Relaxed surfaces of Co16Ni13 (I-43m)

Miller indices refer to the conventional cell with roughly a = 8.6 Å. A slab's termination, or an adsorbate's site, needn't be the most stable one. Unless it was free, the lattice is the bulk crystal's, which may come from another functional.

A (110) slab (32 Co and 26 Ni atoms, net moment 78.7 μB), relaxed in r2SCAN:
58
Lattice="7.4161 0 0 -2.472 6.9919 0 0 0 24.8992" pbc="T T F"
Ni 5.16 0.054 7.174
Co 3.86 3.456 7.19
Co 1.972 4.791 7.19
Ni -1.669 4.883 7.174
Co 1.61 2.277 7.488
Ni 6.126 2.323 7.499
Ni 0.148 6.55 7.499
Ni 0.214 0.303 7.726
Co 3.855 1.531 8.236
Co 0.158 4.144 8.236
Co 3.859 5.457 8.324
Co 1.982 0.887 9.415
Co 0.176 2.164 9.415
Ni 2.497 3.531 9.439
Co 5.159 3.478 9.38
Co 1.559 6.023 9.38
Ni 5.829 0.708 9.467
Ni -1.275 5.732 9.467
Co 3.872 5.476 10.54
Co 3.865 1.552 10.563
Co 0.175 4.161 10.563
Ni 0.214 0.302 11.179
Ni 6.157 2.397 11.35
Ni 0.208 6.604 11.35
Co 1.604 2.268 11.567
Co 3.882 3.474 11.642
Co 1.982 4.818 11.642
Ni 5.163 0.134 11.846
Ni -1.594 4.912 11.846
Ni 3.35 1.416 13.054
Ni 0.219 3.63 13.054
Co 6.926 1.323 13.257
Co 4.076 5.764 13.332
Co -1.062 6.97 13.257
Ni 5.152 3.108 13.549
Ni 1.213 5.893 13.549
Ni 2.686 3.798 13.72
Co 5.12 0.665 14.336
Co -1.079 5.048 14.336
Co 1.4 1.98 14.359
Ni 3.669 2.236 15.432
Ni 0.885 4.204 15.432
Ni 0.025 0.035 15.46
Co 6.503 2.527 15.52
Co 4.454 4.383 15.484
Co 2.648 5.66 15.484
Co 0.215 6.974 15.52
Co 1.387 1.961 16.575
Co 5.102 0.648 16.663
Co -1.089 5.027 16.663
Ni 2.686 3.799 17.173
Ni 5.092 3.054 17.4
Ni 1.182 5.818 17.4
Co 4.082 5.773 17.412
Co 6.916 1.295 17.709
Ni 3.275 1.387 17.725
Ni 0.216 3.55 17.725
Co -1.084 6.952 17.709

A (110) slab with H2O added as an adsorbate (32 Co, 2 H, 26 Ni and 1 O atoms, net moment 77.7 μB), relaxed in r2SCAN with the first 29 atoms held:
61
Lattice="7.4161 0 0 -2.472 6.9919 0 0 0 24.8992" pbc="T T F"
Ni 5.16 0.054 5.924
Co 3.86 3.456 5.94
Co 1.972 4.791 5.94
Ni -1.669 4.883 5.924
Co 1.61 2.277 6.238
Ni 6.126 2.323 6.249
Ni 0.148 6.55 6.249
Ni 0.214 0.303 6.476
Co 3.855 1.531 6.986
Co 0.158 4.144 6.986
Co 3.859 5.457 7.074
Co 5.159 3.478 8.13
Co 1.559 6.023 8.13
Ni 5.829 0.708 8.217
Co 1.982 0.887 8.165
Co 0.176 2.164 8.165
Ni 2.497 3.531 8.189
Ni -1.275 5.732 8.217
Co 3.865 1.552 9.313
Co 0.175 4.161 9.313
Co 3.872 5.476 9.29
Ni 0.214 0.302 9.929
Ni 6.157 2.397 10.1
Ni 0.208 6.604 10.1
Co 1.604 2.268 10.317
Co 3.882 3.474 10.392
Co 1.982 4.818 10.392
Ni 5.163 0.134 10.596
Ni -1.594 4.912 10.596
Ni 3.351 1.415 11.806
Ni 0.217 3.632 11.806
Co 6.925 1.321 12.006
Co -1.063 6.969 12.006
Co 4.073 5.76 12.085
Ni 5.146 3.113 12.303
Ni 1.22 5.887 12.306
Ni 2.682 3.793 12.469
Co 5.122 0.659 13.087
Co 1.398 1.979 13.108
Co -1.085 5.05 13.089
Ni 0.012 0.019 14.232
Ni 3.679 2.233 14.176
Ni 0.882 4.214 14.181
Co 4.454 4.387 14.247
Co 2.664 5.664 14.249
Co 0.197 6.987 14.247
Co 6.517 2.518 14.253
Co 1.388 1.962 15.32
Co 5.092 0.644 15.415
Co -1.098 5.023 15.419
Ni 2.683 3.781 15.882
Ni 5.096 3.038 16.136
Ni 1.158 5.813 16.118
Co 4.088 5.768 16.271
Co 6.913 1.306 16.435
Co -1.068 6.958 16.44
Ni 3.275 1.388 16.481
Ni 0.216 3.548 16.476
O 3.655 5.54 18.348
H 3.292 4.642 18.397
H 2.892 6.124 18.467

A (110) slab with NH3 added as an adsorbate (32 Co, 3 H, 1 N and 26 Ni atoms, net moment 77.6 μB), relaxed in r2SCAN with the first 29 atoms held:
62
Lattice="7.4161 0 0 -2.472 6.9919 0 0 0 24.8992" pbc="T T F"
Ni 5.16 0.054 5.924
Co 3.86 3.456 5.94
Co 1.972 4.791 5.94
Ni -1.669 4.883 5.924
Co 1.61 2.277 6.238
Ni 6.126 2.323 6.249
Ni 0.148 6.55 6.249
Ni 0.214 0.303 6.476
Co 3.855 1.531 6.986
Co 0.158 4.144 6.986
Co 3.859 5.457 7.074
Co 5.159 3.478 8.13
Co 1.559 6.023 8.13
Ni 5.829 0.708 8.217
Co 1.982 0.887 8.165
Co 0.176 2.164 8.165
Ni 2.497 3.531 8.189
Ni -1.275 5.732 8.217
Co 3.865 1.552 9.313
Co 0.175 4.161 9.313
Co 3.872 5.476 9.29
Ni 0.214 0.302 9.929
Ni 6.157 2.397 10.1
Ni 0.208 6.604 10.1
Co 1.604 2.268 10.317
Co 3.882 3.474 10.392
Co 1.982 4.818 10.392
Ni 5.163 0.134 10.596
Ni -1.594 4.912 10.596
Ni 3.352 1.417 11.807
Ni 0.218 3.633 11.807
Co 6.924 1.321 12.006
Co -1.063 6.969 12.006
Co 4.074 5.762 12.085
Ni 5.145 3.118 12.304
Ni 1.223 5.891 12.303
Ni 2.683 3.795 12.47
Co 5.122 0.663 13.091
Co 1.399 1.98 13.106
Co -1.084 5.051 13.091
Ni 0.01 0.016 14.233
Ni 3.68 2.24 14.181
Co 6.521 2.52 14.244
Ni 0.884 4.218 14.18
Co 0.2 6.989 14.244
Co 4.454 4.399 14.251
Co 2.66 5.667 14.25
Co 1.391 1.97 15.316
Co 5.098 0.644 15.419
Co -1.095 5.022 15.421
Ni 2.68 3.792 15.884
Ni 5.101 3.031 16.128
Ni 1.156 5.82 16.127
Co 4.081 5.779 16.298
Co 6.92 1.317 16.434
Co -1.07 6.964 16.433
Ni 3.273 1.388 16.479
Ni 0.217 3.551 16.48
N 3.844 5.46 18.338
H 3.237 4.66 18.494
H 4.742 5.269 18.771
H 3.429 6.27 18.785
